Relaxed structures: InP/CdS0.375Se0.625 on InP(110)

Each layer is strained to the substrate's lattice, and an alloy is one quasirandom cell.

Bulk CdS0.375Se0.625, strained in its (110) plane (CdS0.375Se0.625), relaxed in r2SCAN+rVV10:
{"group": "Pm", "cell": {"a": 8.725, "b": 8.323, "c": 11.77, "beta": 90.0}, "sites": [["Cd", "1a", 0.1248, 0, 0.7382], ["Cd", "1a", 0.1331, 0, 0.2411], ["Cd", "1a", 0.6173, 0, 0.2438], ["Cd", "1a", 0.6247, 0, 0.7467], ["Cd", "1b", 0.125, 0.5, 0.2473], ["Cd", "1b", 0.1327, 0.5, 0.7444], ["Cd", "1b", 0.6174, 0.5, 0.7532], ["Cd", "1b", 0.6252, 0.5, 0.2501], ["Cd", "2c", 0.3753, 0.2496, 0.5083], ["Cd", "2c", 0.3827, 0.2426, 0.995], ["Cd", "2c", 0.867, 0.2492, 0.9891], ["Cd", "2c", 0.8749, 0.2425, 0.5023], ["S", "1a", 0.377, 0, 0.1241], ["S", "1a", 0.3775, 0, 0.6314], ["S", "1a", 0.8721, 0, 0.6317], ["S", "1b", 0.3781, 0.5, 0.6305], ["S", "2c", 0.6223, 0.2471, 0.8732], ["Se", "1a", 0.8733, 0, 0.1256], ["Se", "1b", 0.377, 0.5, 0.1241], ["Se", "1b", 0.8722, 0.5, 0.6316], ["Se", "1b", 0.8732, 0.5, 0.1242], ["Se", "2c", 0.1272, 0.2471, 0.876], ["Se", "2c", 0.1276, 0.2471, 0.3806], ["Se", "2c", 0.6226, 0.247, 0.3815]]}

A superlattice of the two layers (32 Cd, 32 In, 32 P, 12 S and 20 Se atoms), relaxed in r2SCAN:
128
Lattice="8.3226 0 0 0 11.77 0 0 0 34.0955" pbc="T T T"
P 2.081 4.475 1.04
P 6.242 4.479 1.035
P 2.081 10.344 1.017
P 6.242 10.35 1.04
In 0.003 0.001 1.127
In 4.158 0.001 1.127
In 0.003 5.899 1.141
In 4.158 5.899 1.141
P 4.162 1.559 3.129
P 8.322 1.56 3.129
In 2.081 3.025 3.118
In 6.242 3.03 3.114
P 4.163 7.454 3.14
P 8.321 7.454 3.14
In 2.081 8.917 3.113
In 6.242 8.923 3.132
In 0.001 0.083 5.212
In 4.16 0.083 5.212
P 2.081 4.492 5.208
P 6.242 4.494 5.204
In 0.001 5.964 5.211
In 4.161 5.964 5.211
P 2.081 10.382 5.203
P 6.242 10.384 5.219
P 0.001 1.557 7.289
P 4.16 1.557 7.289
In 2.081 3.028 7.292
In 6.242 3.025 7.284
P 0.001 7.438 7.287
P 4.161 7.438 7.287
In 2.081 8.911 7.283
In 6.242 8.908 7.294
In 0 0.085 9.369
In 4.161 0.085 9.369
P 2.081 4.493 9.378
P 6.242 4.495 9.366
In 0 5.964 9.365
In 4.161 5.965 9.365
P 2.081 10.385 9.363
P 6.242 10.386 9.37
In 6.242 3.022 11.444
P 4.162 7.444 11.437
P 8.322 7.444 11.437
In 2.081 8.911 11.44
In 6.242 8.915 11.447
P 4.163 1.548 11.454
P 8.321 1.548 11.454
In 2.081 3.018 11.458
In 0.001 0.081 13.543
In 4.16 0.081 13.543
P 2.081 4.511 13.531
P 6.242 4.512 13.516
In 0.001 5.98 13.519
In 4.16 5.98 13.519
P 2.081 10.384 13.525
P 6.242 10.38 13.538
In 6.242 2.944 15.509
In 2.081 2.967 15.546
In 2.081 8.835 15.534
In 6.242 8.819 15.543
P 0.005 1.536 15.618
P 4.156 1.536 15.618
P 0.008 7.398 15.617
P 4.154 7.398 15.617
Cd 0.065 5.871 17.612
Cd 4.097 5.871 17.612
Cd 0.002 0.139 17.707
Cd 4.159 0.139 17.707
S 2.081 4.283 17.73
Se 6.242 4.303 17.776
Se 2.081 10.254 17.78
Se 6.242 10.258 17.765
S 0.026 1.404 19.926
S 4.136 1.404 19.926
Cd 2.081 2.902 19.9
Se 0.029 7.168 19.916
Se 4.132 7.168 19.916
Cd 6.242 8.708 19.906
Cd 6.242 2.814 19.986
Cd 2.081 8.793 19.991
Cd 0.058 11.743 22.019
Cd 4.104 11.743 22.019
S 2.081 4.252 22.061
S 6.242 4.262 22.07
Cd 0.004 5.704 22.091
Cd 4.158 5.704 22.091
S 2.081 10.224 22.073
Se 6.242 10.216 22.056
Cd 6.242 2.921 24.214
Cd 2.081 8.851 24.206
Se 0.023 1.369 24.254
Se 4.138 1.369 24.254
Cd 2.081 2.991 24.265
Se 0.024 7.207 24.253
Se 4.138 7.207 24.253
Cd 6.242 8.78 24.266
Cd 0.006 0.04 26.528
Cd 4.156 0.04 26.527
S 2.081 4.256 26.467
Se 6.242 4.253 26.486
Cd 0.06 5.78 26.463
Cd 4.101 5.78 26.463
Se 2.081 10.203 26.478
Se 6.242 10.217 26.472
Cd 2.081 2.904 28.624
Cd 6.242 8.729 28.633
S 0.024 1.411 28.66
S 4.137 1.41 28.66
Cd 6.242 2.826 28.714
Se 0.026 7.183 28.679
Se 4.135 7.183 28.679
Cd 2.081 8.809 28.712
Cd 0.054 11.738 30.745
Cd 4.107 11.738 30.745
S 2.081 4.235 30.794
S 6.242 4.239 30.822
Cd 0 5.682 30.836
Cd 4.161 5.682 30.836
S 2.081 10.227 30.804
Se 6.242 10.215 30.794
Se 0.008 1.404 32.975
Se 4.154 1.404 32.975
Se 0.014 7.264 32.966
Se 4.148 7.264 32.966
Cd 2.081 8.947 33.015
Cd 6.242 3.039 33.071
Cd 2.081 3.058 33.059
Cd 6.242 8.893 33.088
